Relaxed structures: Pnma NdScO3(001) on Fd-3m ZnGa2O4(110)

1 cell of NdScO3(001) on 1 of ZnGa2O4(110), with [100] along [1-10]; the film is strained by +4.0% and +1.5% in the plane and −2.4% along its normal. The learned potential PET-MAD placed the film on the substrate, for up to three pairs of terminations. DFT then relaxed up to 6 Å on each side of the interface, with the rest of the substrate held and the rest of the film rigid, and the same atoms of each slab alone.

The interface (28 Ga, 14 Nd, 98 O, 14 Sc and 14 Zn atoms), relaxed in r2SCAN+rVV10:
168
Lattice="5.8848 0 0 0 8.3223 0 0 0 53.76" pbc="T T F"
O 2.953 4.869 7.076
O 2.944 1.288 7.457
Ga 2.947 3.179 7.499
Zn 2.944 6.181 8.47
O 1.551 2.928 8.826
O 4.336 2.924 8.831
O 1.428 7.407 8.78
O 4.459 7.407 8.781
Ga 1.605 0.915 8.858
Ga 4.281 0.913 8.861
Zn 0 3.943 9.083
O 0.002 0.962 9.965
Ga 0.002 7.223 10.038
O 2.943 1.165 10.23
Ga 2.942 3.124 10.312
O 2.942 5.07 10.341
O 0.001 5.299 10.354
Zn 0 2.032 11.676
O 1.576 3.222 11.712
O 4.307 3.221 11.713
Ga 1.485 5.237 11.694
Ga 4.399 5.237 11.693
O 1.31 7.183 11.678
O 4.574 7.184 11.679
Zn 2.942 8.228 11.752
O 2.942 5.106 13.023
O 0 5.296 13.023
Ga 2.942 3.121 13.157
Ga 0 7.282 13.157
O 0 0.945 13.291
O 2.942 1.135 13.291
Ga 1.471 1.04 14.628
Ga 4.414 1.04 14.628
O 1.605 3.026 14.628
O 4.279 3.026 14.628
Zn 0 4.161 14.628
Zn 2.942 6.242 14.628
O 1.337 7.377 14.628
O 4.548 7.377 14.628
O 0 0.945 15.965
O 2.942 1.135 15.965
Ga 2.942 3.121 16.099
Ga 0 7.282 16.099
O 2.942 5.106 16.233
O 0 5.296 16.233
Zn 2.942 0 17.57
Zn 0 2.081 17.57
O 1.605 3.216 17.57
O 4.279 3.216 17.57
Ga 1.471 5.202 17.57
Ga 4.414 5.202 17.57
O 1.337 7.187 17.57
O 4.548 7.187 17.57
O 2.942 5.106 18.907
O 0 5.296 18.907
Ga 2.942 3.121 19.042
Ga 0 7.282 19.042
O 0 0.945 19.176
O 2.942 1.135 19.176
Ga 1.471 1.04 20.513
Ga 4.414 1.04 20.513
O 1.605 3.026 20.513
O 4.279 3.026 20.513
Zn 0 4.161 20.513
Zn 2.942 6.242 20.513
O 1.337 7.377 20.513
O 4.548 7.377 20.513
O 0 0.945 21.85
O 2.942 1.135 21.85
Ga 2.942 3.121 21.984
Ga 0 7.282 21.984
O 2.942 5.106 22.118
O 0 5.296 22.118
O 1.589 3.212 23.404
O 4.289 3.209 23.444
Ga 1.466 5.209 23.446
Zn 0 2.056 23.469
Ga 4.413 5.211 23.451
O 1.327 7.183 23.466
O 4.561 7.186 23.475
Zn 2.944 8.306 23.453
Ga 2.921 3.066 24.823
O 2.94 5.066 24.76
O 5.875 5.297 24.8
O 2.969 1.148 25.039
Ga 5.883 7.266 25.009
O 0.003 0.957 25.105
O 1.562 3.031 26.246
Zn 2.899 6.332 26.268
Ga 1.467 0.968 26.424
Ga 4.454 1.043 26.414
O 1.313 7.379 26.411
O 4.523 7.422 26.43
O 4.351 3.023 26.471
Zn 0.007 4.296 26.453
O 2.995 1.117 27.648
Ga 2.83 3.372 27.552
O 3.253 5.189 27.809
O 0.132 1.044 27.963
O 0.287 5.056 28.238
Nd 5.356 7.115 28.665
O 1.941 3.093 29.148
Sc 2.094 0.979 29.446
Sc 2.082 5.242 29.466
Nd 5.437 3.088 29.566
O 1.766 7.263 29.757
O 3.762 1.494 30.422
O 3.767 4.62 30.475
O 0.785 1.489 30.972
O 0.815 4.701 31.045
O 5.176 7.235 31.447
Nd 2.382 3.085 31.938
Sc 4.895 0.93 32.034
Sc 4.903 5.215 32.05
Nd 1.573 7.234 32.199
O 4.688 3.065 32.623
O 3.115 0.495 33.068
O 3.122 5.669 33.084
O 0.18 0.604 33.745
O 0.178 5.552 33.749
O 1.754 3.079 34.221
Nd 4.582 7.24 34.672
Sc 1.994 1 34.764
Sc 1.994 5.157 34.763
Nd 5.29 3.079 34.857
O 2.236 7.239 35.306
O 3.812 1.389 35.779
O 3.809 4.766 35.783
O 0.869 1.393 36.465
O 0.865 4.763 36.463
O 5.179 7.24 36.94
Nd 2.349 3.079 37.388
Sc 4.937 0.999 37.481
Sc 4.938 5.158 37.484
Nd 1.641 7.24 37.574
O 4.696 3.078 38.025
O 3.12 0.607 38.499
O 3.122 5.552 38.498
O 0.18 0.604 39.181
O 0.178 5.552 39.185
O 1.754 3.079 39.657
Nd 4.582 7.24 40.107
Sc 1.994 1 40.199
Sc 1.994 5.157 40.198
Nd 5.29 3.079 40.293
O 2.236 7.239 40.742
O 3.812 1.389 41.215
O 3.809 4.766 41.219
O 0.833 1.468 41.883
O 0.832 4.691 41.883
O 5.154 7.241 42.448
Sc 4.967 0.99 42.941
Nd 2.299 3.081 42.885
Sc 4.968 5.169 42.941
Nd 1.671 7.239 43.111
O 4.727 3.08 43.477
O 3.11 0.731 43.904
O 3.112 5.425 43.908
O 0.266 0.546 44.658
O 0.262 5.603 44.662
O 1.736 3.08 45.438
Sc 2.202 0.983 45.635
Sc 2.2 5.179 45.639
Nd 5.068 3.087 45.768
Nd 4.707 7.245 45.822
O 2.292 7.242 45.916
O 3.996 1.176 46.552
O 3.992 4.984 46.556

The strained slab of Pnma NdScO3(001) alone (14 Nd, 42 O and 14 Sc atoms), relaxed in r2SCAN+rVV10:
70
Lattice="5.8848 0 0 0 8.3223 0 0 0 32" pbc="T T F"
O 0.02 0.807 7.053
O 0.02 5.365 7.054
O 1.728 3.086 7.628
Nd 5.265 3.087 7.84
Nd 4.794 7.248 7.795
Sc 1.822 1.031 7.924
Sc 1.822 5.142 7.925
O 2.336 7.247 8.191
O 3.753 1.489 8.885
O 3.753 4.683 8.886
O 0.919 1.342 9.652
O 0.92 4.831 9.653
O 5.232 7.247 10.01
Nd 2.391 3.086 10.389
Sc 4.934 1.014 10.582
Sc 4.934 5.158 10.582
Nd 1.685 7.248 10.66
O 4.721 3.086 11.104
O 3.2 0.486 11.609
O 3.2 5.686 11.61
O 0.216 0.612 12.262
O 0.214 5.559 12.266
O 1.79 3.086 12.738
Nd 4.618 7.247 13.188
Sc 2.03 1.007 13.28
Sc 2.03 5.164 13.28
Nd 5.327 3.086 13.374
O 2.272 7.247 13.823
O 3.848 1.396 14.296
O 3.845 4.773 14.3
O 0.905 1.4 14.982
O 0.901 4.77 14.98
O 5.215 7.247 15.457
Nd 2.385 3.086 15.905
Sc 4.973 1.006 15.998
Sc 4.974 5.165 16
Nd 1.677 7.247 16.09
O 4.732 3.085 16.541
O 3.156 0.614 17.015
O 3.158 5.559 17.015
O 0.216 0.612 17.697
O 0.214 5.559 17.701
O 1.79 3.086 18.174
Nd 4.618 7.247 18.623
Sc 2.03 1.007 18.716
Sc 2.03 5.164 18.715
Nd 5.327 3.086 18.809
O 2.272 7.247 19.258
O 3.848 1.396 19.731
O 3.845 4.773 19.735
O 0.869 1.475 20.4
O 0.868 4.698 20.399
O 5.19 7.248 20.965
Nd 2.335 3.088 21.402
Sc 5.003 0.997 21.457
Sc 5.004 5.176 21.458
Nd 1.707 7.246 21.627
O 4.763 3.087 21.994
O 3.146 0.738 22.421
O 3.148 5.432 22.424
O 0.302 0.554 23.174
O 0.298 5.61 23.178
O 1.772 3.088 23.955
Sc 2.238 0.99 24.152
Sc 2.237 5.187 24.155
Nd 5.104 3.094 24.285
Nd 4.743 7.252 24.339
O 2.329 7.249 24.433
O 4.032 1.183 25.069
O 4.029 4.991 25.072
